Relaxed structures: amorphous Zr84Hf10La6 oxynitride with 8% N

A learned potential made each cell by melting and quenching, and DFT then relaxed it at 0 K.

A cell of the glass, with its volume free (Hf3La3N5O61Zr29), relaxed in r2SCAN+rVV10:
101
Lattice="10.8329 0 0 0 10.8329 0 0 0 10.8329" pbc="T T T"
O 8.69 6.93 0.105
N 0.851 7.428 0.314
Zr 7.054 8.425 0.321
Zr 9.669 0.174 0.481
O 2.997 10.762 0.568
Zr 6.592 2.644 0.708
O 7.692 0.848 0.84
O 1.612 4.558 0.802
O 7.284 4.799 0.906
O 5.042 3.858 1.198
O 5.404 9.402 1.306
O 5.304 1.115 1.549
O 2.58 2.28 1.503
Zr 9.141 5.396 1.551
N 0.096 9.91 1.7
O 2.791 8.548 1.807
Zr 0.573 2.654 1.926
Zr 3.205 4.177 2.038
O 4.082 6.05 2.042
O 6.532 7.126 1.97
O 8.098 9.288 1.974
O 9.79 1.45 2.38
Hf 0.882 8.151 2.44
Hf 6.03 5.141 2.591
Zr 6.767 0.019 2.687
O 10.033 3.999 2.748
O 10.221 6.696 2.739
Zr 4.613 7.914 2.651
O 7.148 2.969 2.776
La 3.173 0.27 2.956
O 1.171 1.419 3.533
O 7.905 5.634 3.478
Zr 8.014 7.816 3.476
Hf 10.382 10.7 3.647
O 4.663 3.983 3.74
N 1.885 4.078 3.678
O 6.34 9.031 3.791
O 8.229 0.574 3.982
O 1.348 9.614 4.026
O 5.381 0.686 4.096
Zr 8.745 2.581 4.098
O 1.721 6.901 4.13
Zr 0.275 5.309 4.169
O 9.684 8.825 4.201
O 5.232 6.471 4.321
O 3.863 8.859 4.261
Zr 5.398 2.473 4.986
O 3.357 1.865 5.197
Zr 3.43 5.305 5.157
O 10.359 1.168 5.334
O 10.24 3.737 5.251
Zr 1.346 2.423 5.404
O 7.325 3.2 5.394
O 7.679 7.661 5.461
Zr 2.18 8.461 5.609
Zr 5.509 8.689 5.719
O 10.329 6.294 5.891
O 1.73 4.431 6.18
La 7.132 5.481 6.174
O 4.789 4.298 6.296
Zr 9.575 8.189 6.321
O 3.105 6.81 6.438
O 3.666 9.493 6.569
O 8.974 10.168 6.63
O 1.688 0.741 6.74
O 0.556 9.102 6.7
O 6.273 10.021 6.918
O 5.442 1.808 6.982
Zr 3.707 0.61 7.098
O 5.664 7.207 7.083
Zr 10.571 0.384 7.257
Zr 0.053 4.802 7.34
O 10.709 2.487 7.575
O 3.158 2.538 7.952
O 8.934 4.709 8.059
N 8.638 7.961 8.141
Zr 4.932 3.335 8.258
Zr 7.776 9.911 8.285
O 6.195 4.994 8.392
O 0.383 6.545 8.574
Zr 4.704 6.648 8.717
O 9.139 0.759 8.863
O 3.489 0.005 9.022
O 0.855 4.117 9.115
O 3.62 4.978 9.206
Zr 9.663 2.834 9.352
O 3.137 7.629 9.618
O 0.444 9.758 9.57
Zr 7.747 5.331 9.695
Zr 10.129 7.983 9.724
O 6.184 9.669 9.678
O 7.62 3.152 9.783
La 2.213 2.075 9.937
O 5.135 2.062 9.937
Zr 1.73 5.807 10.003
O 6.185 6.87 10.066
O 8.692 9.446 10.28
Zr 4.878 0.095 10.607
Zr 2.103 9.097 10.59
O 9.613 4.528 10.682
N 10.826 1.894 10.824

A cell of the glass, with its volume free (Hf4LaN5O60Zr29), relaxed in r2SCAN+rVV10:
99
Lattice="10.7942 0 0 0 10.7942 0 0 0 10.7942" pbc="T T T"
O 0.935 9.671 0.039
N 6.559 9.067 0.088
O 9.741 5.229 0.312
Zr 0.039 3.104 0.384
Zr 5.162 10.554 0.677
Zr 1.982 0.411 0.762
O 9.274 8.21 0.873
O 6.569 6.412 0.984
O 3.753 4.808 1.137
O 1.291 6.953 1.126
O 4.027 7.392 1.141
La 7.087 2.723 1.28
Zr 9.814 10.206 1.309
O 0.101 1.241 1.389
O 1.212 4.385 1.477
O 8.192 0.635 1.697
O 4.827 1.558 1.792
Zr 7.441 8.185 1.797
O 3.373 9.987 1.78
Zr 10.509 5.885 2.145
O 9.387 3.399 2.155
Zr 3.504 3.205 2.36
Zr 5.038 5.981 2.403
Zr 2.432 8.159 2.412
O 2.379 1.442 2.603
O 0.688 9.781 2.645
O 5.987 10.07 2.577
O 5.549 4.013 2.697
O 8.714 6.702 2.954
O 8.708 9.39 3.076
O 6.167 7.511 3.41
Zr 4.09 0.303 3.585
O 3.437 6.676 3.629
N 0.797 7.281 3.56
Zr 7.467 0.203 3.78
Zr 0.792 0.76 3.89
O 7.259 2.257 3.905
O 2.679 4.216 3.972
O 10.657 4.949 3.997
O 4.291 2.38 4.215
Zr 9.461 3.225 4.161
Zr 10.187 8.546 4.221
O 3.409 9.116 4.193
O 9.489 1.06 4.285
Zr 7.591 6.396 4.616
O 0.667 2.585 4.689
O 5.567 5.552 4.69
O 7.955 4.468 4.838
Zr 1.656 5.803 4.777
O 5.643 0.303 4.914
Zr 5.898 3.556 4.945
N 2.563 0.672 5.105
Hf 4.609 7.487 5.263
N 0.251 10.023 5.374
Zr 2.621 2.776 5.59
O 9.231 7.312 5.592
N 7.916 10.074 5.716
O 2.287 7.487 5.985
O 6.6 7.576 6.022
Hf 2.205 9.632 5.962
Hf 9.441 0.394 6.374
O 4.263 3.713 6.41
O 1.375 4.617 6.427
O 4.283 9.093 6.603
O 9.585 2.501 6.687
Zr 5.802 10.474 6.815
O 4.29 6.384 6.934
O 6.671 3.748 7.039
Zr 8.238 8.317 7.1
O 1.866 2.257 7.576
O 4.66 1.001 7.659
O 9.727 9.689 7.694
O 7.742 0.919 7.9
Zr 0.305 3.666 7.872
O 1.681 9.354 7.919
Zr 5.109 4.813 8
O 9.267 4.777 8.107
Zr 3.004 7.619 8.122
Zr 8.107 2.923 8.227
O 6.765 9.242 8.19
O 9.18 7.506 8.811
Zr 3.38 1.887 8.939
O 6.514 6.231 8.917
Zr 0.087 8.794 9.211
O 4.431 3.468 9.295
O 1.369 7.132 9.255
O 4.181 8.666 9.315
O 9.942 2.555 9.41
O 3.819 6.052 9.4
O 1.101 4.39 9.559
Hf 7.598 10.442 9.583
Zr 8.465 5.735 9.667
O 7.489 3.849 9.918
O 9.466 10.352 10.106
O 3.591 0.34 10.241
Zr 5.361 7.389 10.219
O 6.416 1.011 10.399
O 1.947 2.221 10.624
Zr 2.208 5.631 10.716

A cell of the glass, with its volume free (Hf4La2N6O60Zr29), relaxed in r2SCAN+rVV10:
101
Lattice="10.9297 0 0 0 10.9297 0 0 0 10.9297" pbc="T T T"
O 2.998 6.02 0.149
O 4.132 10.338 0.153
O 1.314 0.195 0.423
Zr 3.206 1.279 0.571
Zr 7.835 7.965 0.588
O 6.985 9.746 0.595
Zr 9.899 5.473 0.695
O 8.336 1.443 0.918
O 5.945 4.029 0.938
N 3.185 3.26 1.023
O 5.381 1.55 1.171
O 6.337 6.782 1.194
O 0.512 4.156 1.286
N 8.541 4.033 1.387
Zr 2.022 7.281 1.361
O 0.269 6.709 1.974
Zr 5.906 10.672 2.032
O 10.645 1.44 2.081
O 8.724 6.692 2.057
O 2.343 9.143 2.095
Zr 7.057 5.25 2.382
Zr 0.995 10.698 2.481
O 2.408 1.283 2.567
Zr 4.832 3.014 2.621
Zr 8.748 2.395 2.765
O 5.012 4.995 3.001
O 7.568 0.315 3.065
Zr 1.212 3.307 3.063
O 3.056 6.884 3.089
O 5.244 9.141 3.127
O 10.27 9.578 3.056
N 6.975 3.165 3.749
Zr 10.15 7.26 3.738
O 10.157 3.455 3.778
N 4.866 1.026 3.867
O 3.274 3.28 3.941
Zr 3.471 8.7 3.893
O 1.505 4.984 4.242
O 7.169 6.065 4.218
O 2.011 10.331 4.309
Zr 3.609 5.358 4.439
O 8.539 8.234 4.52
Hf 8.929 10.212 4.465
O 1.04 2.002 4.724
Zr 6.564 1.199 4.885
Zr 2.949 1.309 4.916
O 8.879 1.343 4.905
O 0.864 7.778 4.918
O 10.006 5.828 5.021
O 4.723 7.216 5.065
O 7.012 10.086 5.298
Zr 6.638 7.929 5.375
Zr 7.226 4.541 5.532
Zr 10.251 2.635 5.792
O 5.237 4.653 5.773
O 3.296 9.005 5.924
O 10.304 10.077 5.962
Hf 0.807 5.931 6.116
O 2.9 5.763 6.323
Zr 1.346 9.45 6.278
O 6.111 2.359 6.534
O 3.305 2.603 6.573
O 2.182 0.404 6.698
O 7.4 6.381 6.666
N 8.662 3.646 6.92
O 0.635 3.973 6.983
Hf 3.948 7.471 7.151
O 5.831 8.413 7.165
O 1.543 7.506 7.436
N 10.635 1.562 7.551
Zr 4.564 3.925 7.556
O 7.848 0.192 7.687
O 10.243 6.105 7.752
Zr 1.783 2.09 7.927
Zr 7.466 2.143 8.023
Zr 9.786 10.631 7.989
O 4.699 5.91 8.206
O 9.372 8.497 8.179
Zr 8.281 6.782 8.382
O 0.844 9.709 8.384
Zr 10.063 4.063 8.557
O 3.773 8.817 8.758
O 2.957 3.765 8.89
O 6.111 3.668 8.982
Zr 0.183 7.626 9.047
La 5.988 9.896 9.143
O 2.752 1.025 9.423
O 6.421 1.222 9.608
O 8.806 2.627 9.625
O 8.636 5.202 9.65
O 6.919 7.633 9.701
O 0.551 2.834 9.772
Zr 2.448 9.892 9.79
O 0.415 5.584 9.98
O 9.776 10.763 10.016
La 5.204 5.714 10.405
O 9.547 7.428 10.549
Zr 1.973 4.248 10.638
O 1.441 8.288 10.552
Zr 10.228 1.452 10.911
Hf 7.055 2.659 10.907

A cell of the glass, with its volume free (Hf3La3N5O61Zr29), relaxed in r2SCAN+rVV10:
101
Lattice="10.9355 0 0 0 10.9355 0 0 0 10.9355" pbc="T T T"
O 5.098 0.147 0.084
N 8.732 7.257 0.069
O 3.104 8.483 0.15
O 5.912 6.765 0.298
O 2.276 0.107 0.407
O 10.664 9.188 0.372
Zr 8.972 2.156 0.794
Zr 9.54 5.51 0.835
N 1.567 2.874 0.861
O 0.558 6.459 0.893
O 5.052 3.003 1.099
Zr 8.698 9.152 1.066
Zr 5.975 1.284 1.628
Zr 3.321 3.867 1.633
O 7.685 5.283 1.785
O 3.892 5.906 1.777
La 1.45 9.802 2.118
O 9.793 3.74 2.186
N 7.36 10.595 2.238
O 10.138 1.046 2.272
Zr 5.931 6.373 2.318
O 7.349 8.013 2.517
O 7.671 2.281 2.64
Zr 0.616 2.474 2.72
O 9.879 6.433 2.83
Hf 0.952 6.202 2.878
O 1.741 4.361 3.018
O 9.825 9.374 3.026
O 5.943 4.515 3.299
O 3.631 9.855 3.307
O 5.234 0.738 3.366
O 1.786 0.93 3.365
Hf 8.027 4.139 3.425
O 1.876 7.822 3.399
Zr 8.773 0.182 3.572
O 5.062 7.735 3.602
Zr 5.929 9.617 3.578
O 3.595 2.95 3.853
Zr 8.818 7.739 3.979
O 7.76 6.049 4.525
Zr 3.51 0.813 4.559
O 0.18 2.897 4.71
Zr 3.358 8.36 4.742
O 0.6 5.681 4.83
O 7.791 9.446 4.819
Zr 5.194 3.848 5.044
Zr 1.99 3.879 5.182
O 7.428 3.543 5.337
O 8.733 0.985 5.426
O 3.589 5.161 5.358
O 5.079 9.999 5.439
O 2.454 10.081 5.638
N 5.229 1.958 5.9
O 9.576 7.653 5.896
N 2.42 2.051 6.22
O 2.06 7.511 6.228
O 4.619 7.597 6.243
Zr 7.233 1.816 6.583
O 5.784 5.139 6.614
Zr 7.593 5.881 6.585
Zr 0.304 6.389 6.642
La 10.868 1.617 6.678
O 10.582 10.214 6.882
O 9.554 5.161 6.969
Zr 8.78 9.306 6.968
O 1.576 4.817 7.129
O 7.055 7.793 7.223
Zr 3.794 6.066 7.29
Zr 5.301 9.166 7.315
Zr 1.622 9.372 7.349
O 7.244 10.664 7.503
Zr 3.965 1.964 7.608
O 8.806 2.52 7.725
O 3.934 4.047 8.049
O 0.49 7.876 8.148
O 4.629 0.099 8.33
O 3.423 8.82 8.254
O 6.165 2.164 8.465
Hf 9.5 4.124 8.731
O 7.671 5.436 8.745
O 8.991 8.319 8.705
O 0.351 3.027 8.794
O 1.743 10.788 8.82
O 5.137 6.434 8.932
O 2.563 6.253 9.039
Zr 2.076 4.217 9.148
O 2.823 2.262 9.351
O 5.883 9.064 9.352
Zr 6.559 0.233 9.525
Zr 7.146 7.409 9.499
O 10.638 5.563 9.655
La 5.883 3.993 9.835
Zr 10.63 7.664 9.992
Zr 3.505 10.127 9.978
Zr 1.178 1.438 10.295
O 10.121 1.242 10.472
O 7.973 10.11 10.48
O 8.774 3.887 10.629
O 3.538 4.594 10.63
Zr 3.863 6.69 10.62
O 7.191 1.754 10.874

A cell of the glass, with its volume free (Hf4LaN5O60Zr29), relaxed in r2SCAN+rVV10:
99
Lattice="10.9566 0 0 0 10.9566 0 0 0 10.9566" pbc="T T T"
Zr 10.499 10.177 0.008
O 4.331 1.996 0.111
La 6.925 4.211 0.259
O 1.553 10.449 0.42
O 1.316 2.757 0.827
O 3.573 8.416 0.795
Zr 10.14 6.731 0.859
Zr 7.338 9.737 1.032
Zr 1.864 4.795 1.183
Hf 10.29 2.771 1.267
O 9.94 0.705 1.379
Zr 5.086 7.094 1.382
O 9.204 8.817 1.505
O 10.7 4.705 1.787
O 4.927 10.427 1.881
O 3.46 5.926 1.99
O 7.124 0.49 2.125
O 2.802 0.909 2.112
Zr 4.864 1.61 2.066
Zr 2.902 9.82 2.097
O 8.526 3.036 2.254
O 5.986 3.324 2.388
O 6.597 8.47 2.611
O 3.464 3.123 2.681
O 0.072 7.12 2.675
N 6.011 5.865 2.871
O 8.578 5.655 2.999
Zr 8.821 1.049 3.127
O 10.849 2.066 3.337
O 1.199 9.64 3.288
Zr 4.387 4.755 3.471
Zr 10.293 8.883 3.537
N 1.573 4.557 3.726
Hf 1.846 2.379 3.751
Zr 7.493 4.052 3.76
Zr 10.584 5.368 3.83
Zr 5.627 9.962 3.871
O 8.887 10.238 3.922
O 5.032 1.05 4.017
Hf 7.316 7.046 4.018
N 3.797 9.204 4.101
O 7.85 2.058 4.643
O 9.221 7.509 4.648
O 2.374 0.786 4.94
O 5.619 3.716 5.014
O 9.464 4.048 5.03
O 3.874 5.936 5.093
O 6.254 8.318 5.284
Zr 2.072 9.705 5.255
O 7.26 5.626 5.476
O 0.41 6.275 5.525
O 10.95 9.244 5.551
O 6.53 10.805 5.602
Zr 5.88 1.798 5.703
O 2.338 3.224 5.754
Zr 2.106 5.259 5.797
Zr 4.519 7.621 6.213
Zr 9.323 2.434 6.272
O 2.628 8.04 6.362
O 0.153 1.477 6.468
Zr 10.051 7.572 6.617
Zr 2.318 1.585 6.971
O 7.225 2.725 7.043
O 4.426 1.45 7.063
Zr 6.522 4.698 7.174
Hf 6.991 9.818 7.224
O 1.866 10.579 7.191
O 8.783 0.436 7.27
O 8.495 8.572 7.335
O 5.108 6.163 7.51
Zr 10.75 10.59 7.521
O 5.245 8.895 7.805
O 2.237 5.438 7.88
O 10.437 6.122 8.022
O 0.223 8.583 8.005
O 9.626 3.076 8.097
O 6.543 0.289 8.559
O 5.086 3.759 8.574
O 7.768 5.039 8.615
O 2.612 2.021 8.935
Zr 5.058 1.673 9.114
Zr 3.908 5.347 9.149
Zr 1.093 7.053 9.104
Zr 8.47 1.299 9.227
Zr 9.663 4.751 9.293
O 3.119 7.425 9.332
N 10.61 0.446 9.361
Zr 4.403 8.958 9.749
O 3.909 10.833 9.785
O 6.815 2.219 10.089
O 8.351 10.543 10.441
O 9.264 3.021 10.541
N 0.521 5.645 10.544
O 3.06 4.439 10.642
O 0.027 8.191 10.592
O 5.325 5.979 10.718
Zr 2.392 1.279 10.797
O 8.679 5.762 10.899
O 6.068 8.63 10.871

A cell of the glass, with its volume free (Hf3La2N6O60Zr30), relaxed in r2SCAN+rVV10:
101
Lattice="11.0048 0 0 0 11.0048 0 0 0 11.0048" pbc="T T T"
Zr 7.676 0.754 0.145
O 7.865 3.132 0.199
O 10.785 8.964 0.227
N 9.737 1.271 0.324
O 3.223 10.681 0.336
La 3.13 4.177 0.647
O 5.812 9.651 0.654
O 10.03 6.745 0.852
Zr 4.625 0.802 1.236
Zr 9.838 3.171 1.169
O 8.539 10.141 1.248
Zr 10.523 10.649 1.213
Hf 6.705 4.658 1.254
O 1.247 5.446 1.327
Zr 0.993 7.441 1.251
O 3.303 7.804 1.471
O 7.483 7.754 1.633
O 5.006 5.588 1.784
O 6.627 0.761 1.997
O 8.712 4.751 1.967
O 3.973 2.456 2.141
O 0.43 3.016 2.461
Zr 6.676 9.434 2.527
Zr 9.082 6.887 2.612
O 10.554 8.469 2.829
O 6.495 3.324 2.851
O 4.552 10.422 2.875
Hf 3.96 6.72 3.013
O 10.864 0.115 3.133
O 3.146 4.669 3.065
O 8.938 2.373 3.266
O 1.821 7.047 3.317
Zr 1.114 4.857 3.407
O 7.201 5.869 3.466
O 5.419 8.07 3.625
Zr 4.698 3.537 3.837
N 10.271 5.538 4.029
O 7.757 10.615 3.97
Zr 7.041 1.482 4.09
Zr 8.439 4.389 4.113
O 8.172 8.183 4.125
Zr 10.728 1.915 4.209
Zr 9.647 9.655 4.314
O 5.06 1.466 4.483
O 4.817 5.743 4.725
Zr 3.896 10.61 4.745
O 1.12 3.174 5.009
Zr 6.566 7 5.078
O 2.254 9.362 5.128
O 6.987 3.362 5.261
O 1.901 5.532 5.269
Zr 1.273 7.561 5.32
O 2.284 0.819 5.407
O 10.196 0.439 5.572
O 9.659 3.234 5.561
O 3.953 3.567 5.706
O 8.118 5.931 5.875
N 10.688 8.843 5.865
O 4.895 9.659 6.154
O 7.533 1.054 6.299
Zr 0.178 4.561 6.404
Hf 3.639 5.437 6.517
Zr 0.9 10.576 6.497
Zr 2.58 2.406 6.696
O 0.062 6.499 6.755
O 2.788 7.301 6.829
O 7.989 8.923 6.833
Zr 8.096 2.949 6.948
O 5.416 6.794 6.949
Zr 9.223 7.302 7.073
O 1.901 4.213 7.415
Zr 8.44 10.727 7.601
Zr 4.179 8.551 7.687
O 9.658 4.324 7.813
O 4.046 1.638 7.929
N 1.29 1.4 7.976
O 2.028 9.658 7.986
O 4.392 4.635 8.243
O 10.415 10.543 8.182
O 8.953 1.705 8.415
N 6.993 3.747 8.515
O 7.955 6.461 8.518
Zr 5.928 5.906 8.902
O 10.046 7.914 8.865
O 4.204 10.028 9.103
Zr 5.189 2.826 9.197
Zr 10.726 1.55 9.321
Zr 2.829 0.514 9.366
Zr 0.583 9.041 9.369
Zr 8.614 4.521 9.544
N 4.948 7.548 9.481
O 7.831 10.455 9.515
O 0.883 0.072 10.309
O 10.456 3.566 10.288
O 3.336 2.226 10.392
O 1.947 7.939 10.383
O 5.796 1.349 10.519
La 8.239 8.141 10.5
O 5.284 4.261 10.663
O 7.372 5.778 10.692
Zr 4.122 8.798 10.899
